Relaxed structures from a DFT study of an O vacancy in amorphous In-Ga-Zn oxide (In:Ga:Zn = 1:4:1)

They can include metastable forms and reference structures, such as a clean host or a free molecule. Learned potentials proposed many of the starting structures, and made any amorphous part.

A periodic cell (Ga48In12O101Zn12), relaxed in r2SCAN:
173
Lattice="12.9534 0 0 0 12.9534 0 0 0 12.9534" pbc="T T T"
Zn 9.556 3.314 0.005
Ga 8.183 7.365 0.026
O 12.204 5.289 0.087
O 4.701 5.456 0.173
O 1.688 8.936 0.344
Ga 0.199 10 0.275
O 8.757 9.11 0.582
O 9.855 6.508 0.791
O 2.635 3.428 0.921
Ga 2.856 5.366 1.117
O 1.513 0.121 1.402
O 7.27 6.434 1.41
Zn 10.533 8.277 1.391
Zn 7.255 10.058 1.466
In 3.48 12.193 1.521
In 7.215 1.767 1.607
Ga 9.702 12.452 1.646
O 5.924 3.388 1.734
O 10.261 3.706 1.744
Zn 5.409 6.764 1.742
O 9.206 1.284 1.851
In 12.389 4.642 2.007
Zn 2.763 8.711 2.002
O 0.326 10.671 1.976
O 3.542 6.829 2.133
O 11.39 0.099 2.154
O 12.724 2.62 2.183
O 8.265 11.541 2.349
In 1.822 2.037 2.427
O 1.393 5.312 2.4
Ga 10.941 1.986 2.468
O 3.578 10.369 2.478
In 9.215 5.42 2.632
O 6.278 8.986 2.831
Ga 0.034 12.344 2.772
O 3.567 0.737 3.073
O 11.151 8.825 3.064
O 1.497 8.093 3.348
O 6.595 0.81 3.4
Zn 6.099 4.411 3.393
O 11.263 5.652 3.436
O 8.851 7.288 3.605
In 0.052 9.44 3.713
Ga 1.893 6.388 3.806
O 0.969 0.55 3.903
O 7.983 4.125 3.904
Ga 7.091 7.688 3.858
Zn 4.805 9.893 3.885
Ga 7.657 12.29 3.92
Ga 4.974 1.448 3.987
O 5.838 6.306 3.977
O 11.125 2.079 4.323
O 1.747 3.061 4.32
O 4.785 3.241 4.261
O 12.358 11.363 4.335
Ga 9.988 8.491 4.425
Zn 0.09 2.087 4.799
Zn 2.579 12.787 4.827
O 3.23 5.587 4.859
O 6.536 11.201 4.893
O 9.116 12.768 4.929
O 9.17 10.006 5.034
Ga 3.216 3.751 5.091
Ga 11.846 6.067 5.098
O 4 8.413 5.149
O 3.579 11.083 5.275
O 0.726 6.204 5.359
Ga 4.609 6.7 5.388
Ga 10.102 1.285 5.58
O 4.406 0.811 5.67
Ga 7.991 3.823 5.737
O 11.131 7.696 5.658
O 7.184 8.178 5.674
O 0.999 9.621 5.769
Ga 0.115 11.266 6.029
Ga 2.831 9.54 6.06
Ga 7.489 9.969 6.073
Ga 9.964 11.427 6.096
O 11.377 4.86 6.382
O 9.173 2.552 6.506
O 8.458 5.443 6.483
In 5.142 11.905 6.462
O 1.388 12.519 6.462
O 6.597 2.91 6.622
O 10.784 0.1 6.832
O 12.74 2.096 6.761
O 11.511 10.584 6.774
O 3.545 3.205 6.852
O 5.392 6.03 6.932
Ga 5.031 1.985 7.038
Ga 1.287 6.114 7.149
O 5.906 10.09 7.15
In 7.204 6.885 7.345
O 8.637 10.873 7.334
Ga 12.242 3.687 7.532
In 11.709 8.707 7.486
O 6.285 0.488 7.597
Ga 0.67 0.734 7.651
O 2.973 6.384 7.73
O 1.006 4.365 7.772
In 10.03 5.661 7.852
O 2.955 9.381 7.909
In 7.894 1.807 8.082
O 0.151 7.244 8.07
Ga 2.384 3.268 8.335
O 10.151 7.689 8.384
O 4.24 12.01 8.396
Ga 4.487 5.392 8.507
O 12.701 12.478 8.652
Ga 10.94 0.205 8.762
O 7.282 8.423 8.793
O 1.633 1.658 8.942
O 11.235 4.36 8.925
Ga 6.151 9.842 8.921
O 9.061 0.216 8.991
O 4.28 1.581 8.958
O 5.97 4.174 9.023
Zn 3.332 7.812 9.037
O 8.288 6.109 9.136
Ga 8.62 11.366 9.118
Ga 3.287 10.659 9.161
O 8.609 3.301 9.401
Ga 5.677 12.923 9.375
O 11.491 1.871 9.489
O 3.47 4.112 9.507
O 12.489 9.528 9.468
Ga 8.864 7.977 9.73
O 6.846 11.421 9.651
O 4.74 6.686 9.84
Ga 0.208 7.852 9.847
O 2.001 11.719 9.901
Ga 2.98 0.412 10.041
Ga 5.003 2.941 10.012
Ga 7.502 4.687 9.954
O 6.643 1.55 10.085
Ga 10.318 3.197 10.103
O 4.698 9.656 10.088
O 9.127 9.876 10.137
Ga 12.926 11.249 10.076
O 1.938 8.115 10.384
O 10.995 11.947 10.364
Zn 0.232 2.077 10.606
O 12.395 6.541 10.884
O 4.591 12.686 10.924
O 1.198 3.682 11.221
O 9.466 7.397 11.413
O 2.211 1.231 11.541
O 10.083 4.434 11.48
O 6.685 5.125 11.538
Ga 7.687 1.48 11.588
O 9.553 1.647 11.574
Ga 5.351 6.511 11.59
Ga 10.795 0.242 11.737
O 4.613 2.97 11.815
Ga 0.552 5.302 11.77
O 6.718 7.875 11.811
Ga 5.462 9.276 11.814
O 0.276 11.297 11.928
Ga 10.772 6.101 12.039
In 9.981 10.032 11.977
O 12.307 1.168 12.091
Ga 2.731 2.936 12.101
Ga 2.447 7.831 12.104
O 4.242 8.008 12.36
O 2.064 6.063 12.498
Zn 0.862 0.091 12.586
Ga 5.288 12.36 12.633
O 7.585 2.974 12.727
O 6.057 10.623 12.847
O 6.843 0.425 12.885
Ga 5.896 3.995 12.911
O 11.586 9.093 12.883
O 9.96 11.948 12.859

A periodic cell (Ga48In12O101Zn12), relaxed in HSE06:
173
Lattice="12.9534 0 0 0 12.9534 0 0 0 12.9534" pbc="T T T"
Zn 9.549 3.296 0.01
Ga 8.176 7.362 0.037
O 12.207 5.32 0.11
O 4.699 5.455 0.173
O 1.666 8.929 0.328
Ga 0.189 10.005 0.257
O 8.75 9.108 0.584
O 9.849 6.507 0.802
O 2.632 3.426 0.929
Ga 2.846 5.366 1.122
O 1.52 0.123 1.398
O 7.264 6.447 1.419
Zn 10.536 8.278 1.391
Zn 7.254 10.066 1.476
In 3.479 12.192 1.526
In 7.208 1.756 1.59
Ga 9.703 12.47 1.637
O 5.944 3.387 1.727
Zn 5.401 6.76 1.734
O 9.202 1.298 1.838
O 10.259 3.709 1.752
In 12.393 4.641 2.011
Zn 2.741 8.708 1.986
O 0.309 10.68 1.955
O 3.536 6.825 2.129
O 11.382 0.111 2.166
O 12.723 2.627 2.193
O 8.277 11.557 2.349
In 1.818 2.028 2.426
O 1.389 5.31 2.406
Ga 10.94 1.996 2.479
O 3.561 10.367 2.471
In 9.238 5.422 2.65
Ga 0.028 12.347 2.765
O 6.292 8.998 2.856
O 3.571 0.735 3.068
O 11.171 8.793 3.075
O 1.482 8.085 3.336
O 6.603 0.812 3.387
Zn 6.12 4.403 3.396
O 11.274 5.639 3.445
O 8.856 7.287 3.609
In 0.063 9.448 3.688
Ga 1.889 6.388 3.807
O 0.975 0.539 3.894
O 7.999 4.149 3.923
Ga 7.097 7.684 3.865
Zn 4.782 9.869 3.873
Ga 7.676 12.304 3.922
Ga 4.981 1.442 3.975
O 5.84 6.309 3.983
O 11.124 2.074 4.331
O 1.763 3.043 4.31
O 4.795 3.232 4.257
O 12.375 11.352 4.321
Ga 9.996 8.487 4.429
Zn 0.097 2.075 4.797
Zn 2.592 12.789 4.835
O 3.229 5.582 4.855
O 6.576 11.225 4.915
O 9.133 12.766 4.936
O 9.194 10.006 5.039
Ga 3.225 3.744 5.075
Ga 11.848 6.076 5.102
O 3.999 8.406 5.155
O 3.606 11.084 5.283
O 0.725 6.208 5.361
Ga 4.607 6.694 5.386
Ga 10.108 1.28 5.589
O 4.434 0.802 5.659
Ga 7.996 3.825 5.75
O 11.119 7.69 5.674
O 7.216 8.179 5.679
O 1.032 9.633 5.736
Ga 0.134 11.254 6.009
Ga 2.849 9.548 6.066
Ga 7.515 9.973 6.071
Ga 9.981 11.423 6.103
O 11.372 4.875 6.383
O 9.159 2.535 6.506
O 8.449 5.441 6.505
In 5.172 11.903 6.455
O 1.373 12.528 6.456
O 6.598 2.923 6.634
O 10.794 0.095 6.835
O 12.739 2.101 6.763
O 3.538 3.178 6.833
O 11.536 10.572 6.761
O 5.384 6.062 6.947
Ga 5.038 1.981 7.025
O 5.939 10.094 7.147
Ga 1.278 6.119 7.151
In 7.202 6.894 7.346
O 8.674 10.852 7.345
Ga 12.238 3.695 7.519
In 11.69 8.708 7.497
O 6.284 0.508 7.599
Ga 0.665 0.734 7.654
O 2.962 6.382 7.731
O 0.999 4.369 7.762
In 10.025 5.67 7.848
O 2.97 9.392 7.911
In 7.89 1.811 8.088
O 0.143 7.255 8.067
Ga 2.378 3.265 8.311
O 10.155 7.681 8.403
O 4.285 11.992 8.379
Ga 4.477 5.402 8.515
O 12.7 12.491 8.667
Ga 10.938 0.218 8.763
O 7.284 8.417 8.804
O 1.623 1.67 8.933
O 11.207 4.349 8.9
Ga 6.166 9.849 8.917
O 9.06 0.217 8.971
O 4.265 1.569 8.966
O 5.949 4.177 9.027
Zn 3.312 7.812 9.036
O 8.282 6.105 9.131
Ga 8.636 11.364 9.123
Ga 3.312 10.673 9.157
O 8.59 3.296 9.42
Ga 5.681 12.922 9.373
O 11.476 1.875 9.505
O 3.459 4.105 9.481
O 12.488 9.524 9.463
O 6.862 11.426 9.64
Ga 8.861 7.97 9.741
Ga 0.193 7.845 9.846
Ga 7.481 4.69 9.943
O 4.717 6.683 9.854
O 2.022 11.734 9.877
Ga 4.983 2.94 10.003
Ga 2.984 0.421 10.053
O 6.631 1.549 10.084
Ga 10.307 3.204 10.097
O 4.716 9.666 10.086
Ga 12.914 11.247 10.065
O 9.126 9.872 10.158
O 10.98 11.952 10.349
O 1.921 8.095 10.385
Zn 0.229 2.082 10.612
O 12.388 6.537 10.891
O 4.592 12.678 10.919
O 1.188 3.69 11.245
O 9.445 7.369 11.422
O 2.209 1.241 11.539
O 10.123 4.41 11.497
O 6.672 5.12 11.531
Ga 7.674 1.483 11.583
O 9.534 1.63 11.577
Ga 5.344 6.509 11.594
Ga 10.787 0.243 11.721
O 4.596 2.986 11.805
Ga 0.544 5.309 11.786
O 6.704 7.869 11.829
Ga 5.458 9.272 11.813
O 0.292 11.291 11.904
In 9.951 10.04 11.998
O 12.303 1.152 12.082
Ga 2.721 2.942 12.109
Ga 10.762 6.092 12.052
Ga 2.44 7.826 12.1
O 4.23 8.013 12.353
O 2.058 6.064 12.507
Zn 0.863 0.088 12.582
Ga 5.282 12.353 12.629
O 7.577 2.97 12.72
O 6.048 10.617 12.848
O 6.828 0.431 12.88
Ga 5.889 3.993 12.906
O 11.565 9.117 12.88
O 9.97 11.95 12.859

A periodic cell (Ga48In12O101Zn12), relaxed in r2SCAN:
173
Lattice="12.9534 0 0 0 12.9534 0 0 0 12.9534" pbc="T T T"
Zn 9.566 3.299 0.006
O 11.61 9.002 0.047
O 12.202 5.229 0.095
Ga 8.193 7.299 0.074
O 4.692 5.419 0.186
O 1.717 9.018 0.315
Ga 0.171 10.008 0.329
O 8.767 9.031 0.673
O 9.879 6.47 0.834
O 2.631 3.434 0.923
Ga 2.848 5.358 1.105
In 3.23 12.016 1.333
In 7.23 1.639 1.434
O 7.294 6.337 1.439
O 1.296 0.11 1.502
Zn 10.553 8.192 1.514
Zn 7.319 10.001 1.568
Ga 9.741 12.406 1.634
O 5.933 3.263 1.68
O 9.23 1.24 1.766
O 10.247 3.673 1.758
Zn 5.433 6.697 1.783
In 12.384 4.597 2.021
Zn 2.811 8.703 1.972
O 0.351 10.657 2.034
O 12.716 2.565 2.11
O 3.555 6.831 2.103
O 11.398 0.055 2.201
In 1.839 2.012 2.39
O 1.36 5.363 2.364
O 3.679 10.355 2.422
O 8.313 11.518 2.386
Ga 10.941 1.957 2.462
O 3.676 0.785 2.574
In 9.2 5.413 2.633
O 6.289 8.961 2.867
Ga 0.053 12.348 2.868
O 11.159 8.824 3.168
O 6.598 0.755 3.277
Zn 6.112 4.338 3.337
O 1.554 8.149 3.345
O 11.254 5.646 3.43
O 8.853 7.313 3.629
Ga 4.919 1.412 3.737
Ga 1.857 6.423 3.773
In 0.074 9.439 3.761
O 7.983 4.151 3.877
Ga 7.094 7.684 3.932
Zn 4.826 9.9 3.902
Ga 7.684 12.309 3.942
O 1.093 0.521 4.015
O 5.848 6.289 3.972
O 4.728 3.204 4.133
O 1.675 3.118 4.205
O 11.164 2.028 4.316
O 12.382 11.367 4.398
Ga 9.976 8.484 4.514
Zn 0.13 2.066 4.845
O 3.216 5.623 4.777
Ga 3.166 3.788 4.941
O 6.584 11.189 4.92
Zn 2.562 12.774 5.048
O 9.096 12.785 5.029
Ga 11.829 6.035 5.101
O 4.037 8.451 5.171
O 9.212 10.018 5.168
O 0.702 6.261 5.325
O 3.592 11.082 5.301
Ga 4.587 6.711 5.358
O 4.361 0.817 5.47
Ga 10.136 1.302 5.614
Ga 8.028 3.882 5.7
O 11.073 7.629 5.745
O 7.193 8.228 5.73
O 1.017 9.615 5.809
Ga 2.853 9.541 6.105
Ga 0.126 11.26 6.089
Ga 7.546 10.009 6.186
Ga 9.973 11.452 6.221
O 11.387 4.809 6.37
In 5.186 11.944 6.42
O 9.178 2.596 6.475
O 6.586 2.99 6.512
O 8.47 5.498 6.467
O 1.368 12.472 6.65
O 3.474 3.286 6.681
O 10.884 0.102 6.842
Ga 4.981 2.108 6.819
O 12.742 2.066 6.772
O 5.399 6.081 6.889
O 11.545 10.603 6.869
Ga 1.276 6.134 7.115
O 6.022 10.23 7.293
In 7.2 6.908 7.38
O 6.2 0.545 7.49
In 11.721 8.716 7.519
O 8.715 10.884 7.521
Ga 12.251 3.656 7.583
O 2.975 6.508 7.611
O 1.003 4.406 7.715
Ga 0.673 0.748 7.798
In 10.076 5.723 7.799
In 7.797 1.879 7.996
O 2.978 9.449 7.957
O 0.148 7.251 8.075
Ga 2.412 3.278 8.252
O 4.168 12.064 8.294
Ga 4.466 5.508 8.442
O 10.207 7.705 8.465
O 4.285 1.882 8.634
Ga 10.904 0.304 8.743
O 8.98 0.398 8.831
O 5.96 4.319 8.949
O 11.211 4.422 8.927
O 7.301 8.426 8.85
O 1.509 1.86 8.955
Zn 3.281 7.845 9.024
Ga 6.345 9.957 9.047
O 12.751 12.538 8.969
O 8.326 6.122 9.129
Ga 5.244 0.344 9.185
Ga 3.415 10.71 9.195
Ga 8.835 11.486 9.32
O 11.48 1.966 9.356
O 3.42 4.264 9.405
O 8.527 3.27 9.484
O 12.523 9.524 9.545
O 4.715 6.762 9.83
Ga 8.887 7.958 9.775
Ga 4.917 3.108 9.899
Ga 7.48 4.731 9.928
Ga 0.185 7.802 9.864
O 6.48 1.672 9.974
O 7.012 11.509 9.966
Ga 10.301 3.232 10.082
Ga 0.245 11.15 10.146
O 4.845 9.773 10.155
O 10.531 12.003 10.194
O 9.091 9.802 10.265
O 1.916 8.056 10.384
O 2.171 11.356 10.367
Zn 0.275 1.997 10.519
O 12.395 6.497 10.909
O 4.746 12.657 10.927
Ga 7.723 1.682 11.318
O 1.196 3.613 11.264
O 9.565 1.73 11.484
O 10.055 4.442 11.488
O 6.612 5.081 11.502
O 9.472 7.364 11.472
Ga 5.303 6.465 11.583
Ga 10.624 0.2 11.659
O 4.538 2.976 11.718
Ga 6.299 11.983 11.695
Ga 3.061 12.451 11.703
O 2.104 1.104 11.759
Ga 0.558 5.239 11.783
O 12.126 1.176 11.927
O 6.705 7.789 11.885
Ga 5.465 9.178 11.864
O 0.014 11.344 11.991
Ga 2.692 2.842 12.124
Ga 10.788 6.068 12.064
Ga 2.403 7.828 12.108
In 10.001 9.881 12.064
O 4.204 7.973 12.362
O 2.04 6.065 12.505
O 7.179 0.352 12.564
O 7.556 2.967 12.665
Zn 0.479 0.2 12.792
O 6.139 10.559 12.841
Ga 5.84 3.933 12.877
O 9.988 11.863 12.852

A periodic cell (Ga48In12O101Zn12), relaxed in HSE06:
173
Lattice="12.9534 0 0 0 12.9534 0 0 0 12.9534" pbc="T T T"
Zn 9.559 3.284 0.01
O 11.594 9.03 0.038
O 12.207 5.255 0.112
Ga 8.193 7.297 0.079
O 4.693 5.417 0.186
O 1.697 9.002 0.305
Ga 0.168 10.011 0.318
O 8.764 9.034 0.663
O 9.878 6.472 0.843
O 2.628 3.43 0.928
Ga 2.84 5.356 1.108
In 3.225 12.028 1.34
In 7.225 1.634 1.429
O 7.296 6.348 1.444
O 1.294 0.121 1.503
Zn 10.561 8.199 1.503
Zn 7.326 10.012 1.573
Ga 9.743 12.427 1.631
O 5.943 3.259 1.674
O 9.225 1.255 1.757
O 10.244 3.678 1.764
Zn 5.429 6.694 1.776
In 12.384 4.602 2.023
Zn 2.79 8.702 1.961
O 0.341 10.666 2.019
O 12.715 2.581 2.135
O 3.55 6.827 2.096
O 11.389 0.07 2.215
In 1.837 2.011 2.393
O 1.359 5.355 2.371
O 3.661 10.359 2.412
O 8.323 11.534 2.388
Ga 10.939 1.971 2.474
O 3.676 0.789 2.575
In 9.214 5.421 2.644
O 6.305 8.981 2.887
Ga 0.05 12.354 2.863
O 11.176 8.804 3.168
O 6.601 0.755 3.27
Zn 6.13 4.33 3.339
O 1.533 8.138 3.33
O 11.26 5.637 3.436
O 8.855 7.316 3.639
Ga 4.922 1.409 3.735
In 0.082 9.449 3.741
Ga 1.854 6.421 3.772
O 7.995 4.173 3.892
Ga 7.098 7.691 3.94
Zn 4.808 9.893 3.888
Ga 7.697 12.319 3.946
O 1.098 0.512 4.013
O 5.85 6.3 3.972
O 4.741 3.2 4.134
O 1.698 3.098 4.204
O 11.159 2.026 4.324
O 12.394 11.359 4.386
Ga 9.985 8.49 4.51
Zn 0.134 2.058 4.838
O 3.217 5.624 4.774
Ga 3.179 3.788 4.933
O 6.612 11.213 4.943
O 9.11 12.78 5.032
Ga 11.828 6.053 5.101
Zn 2.571 12.78 5.065
O 4.037 8.451 5.17
O 9.224 10.019 5.168
O 0.701 6.263 5.323
O 3.619 11.091 5.312
Ga 4.588 6.713 5.353
O 4.379 0.819 5.469
Ga 10.141 1.293 5.621
Ga 8.031 3.879 5.709
O 11.075 7.642 5.746
O 7.209 8.234 5.738
O 1.053 9.634 5.775
Ga 2.873 9.554 6.108
Ga 0.139 11.248 6.074
Ga 7.56 10.015 6.185
Ga 9.986 11.444 6.223
O 11.379 4.835 6.371
In 5.207 11.95 6.425
O 9.166 2.578 6.471
O 6.59 2.991 6.525
O 8.46 5.49 6.487
O 1.349 12.483 6.645
O 3.47 3.276 6.67
O 10.891 0.092 6.846
Ga 4.984 2.111 6.819
O 12.727 2.072 6.771
O 11.562 10.583 6.85
O 5.391 6.116 6.901
Ga 1.268 6.144 7.112
O 6.051 10.248 7.303
In 7.2 6.914 7.378
O 6.196 0.556 7.496
In 11.698 8.712 7.533
O 8.743 10.866 7.525
Ga 12.25 3.672 7.556
O 2.964 6.507 7.615
O 0.997 4.413 7.697
Ga 0.651 0.751 7.798
In 10.06 5.708 7.808
In 7.798 1.872 8
O 2.998 9.457 7.957
O 0.146 7.265 8.07
Ga 2.402 3.282 8.234
O 4.186 12.064 8.291
Ga 4.456 5.519 8.446
O 10.213 7.678 8.476
O 4.28 1.889 8.631
Ga 10.896 0.3 8.745
O 8.976 0.385 8.808
O 1.492 1.872 8.938
O 5.939 4.325 8.949
O 11.188 4.39 8.901
O 7.313 8.419 8.854
Zn 3.262 7.843 9.023
O 12.749 12.534 8.973
O 8.314 6.115 9.124
Ga 6.362 9.952 9.051
Ga 5.234 0.361 9.183
Ga 3.438 10.714 9.194
Ga 8.846 11.475 9.32
O 11.464 1.945 9.385
O 3.407 4.264 9.386
O 8.516 3.272 9.48
O 12.535 9.521 9.542
O 4.698 6.758 9.841
Ga 8.892 7.944 9.783
Ga 4.896 3.118 9.894
Ga 7.461 4.727 9.915
Ga 0.176 7.795 9.862
O 6.474 1.673 9.978
O 7.041 11.479 9.99
Ga 10.287 3.219 10.078
Ga 0.264 11.144 10.136
O 4.862 9.775 10.154
O 10.517 12.01 10.195
O 9.125 9.783 10.268
O 1.902 8.04 10.387
O 2.188 11.353 10.358
Zn 0.266 2.004 10.522
O 12.391 6.488 10.909
O 4.751 12.646 10.916
Ga 7.703 1.676 11.328
O 1.187 3.614 11.283
O 9.541 1.716 11.478
O 10.093 4.412 11.498
O 6.596 5.067 11.492
O 9.45 7.323 11.476
Ga 5.3 6.459 11.586
Ga 10.622 0.21 11.651
O 4.522 2.986 11.71
Ga 6.297 11.974 11.693
Ga 3.069 12.449 11.699
O 2.113 1.101 11.757
Ga 0.551 5.241 11.794
O 12.122 1.172 11.939
O 6.693 7.779 11.899
Ga 5.463 9.171 11.862
O 0.039 11.341 11.977
Ga 2.684 2.839 12.131
Ga 10.78 6.054 12.071
Ga 2.4 7.819 12.105
In 9.985 9.906 12.077
O 4.196 7.975 12.355
O 2.035 6.061 12.511
O 7.154 0.352 12.57
O 7.547 2.961 12.666
Zn 0.491 0.193 12.779
O 6.136 10.552 12.834
Ga 5.831 3.928 12.873
O 9.993 11.877 12.854
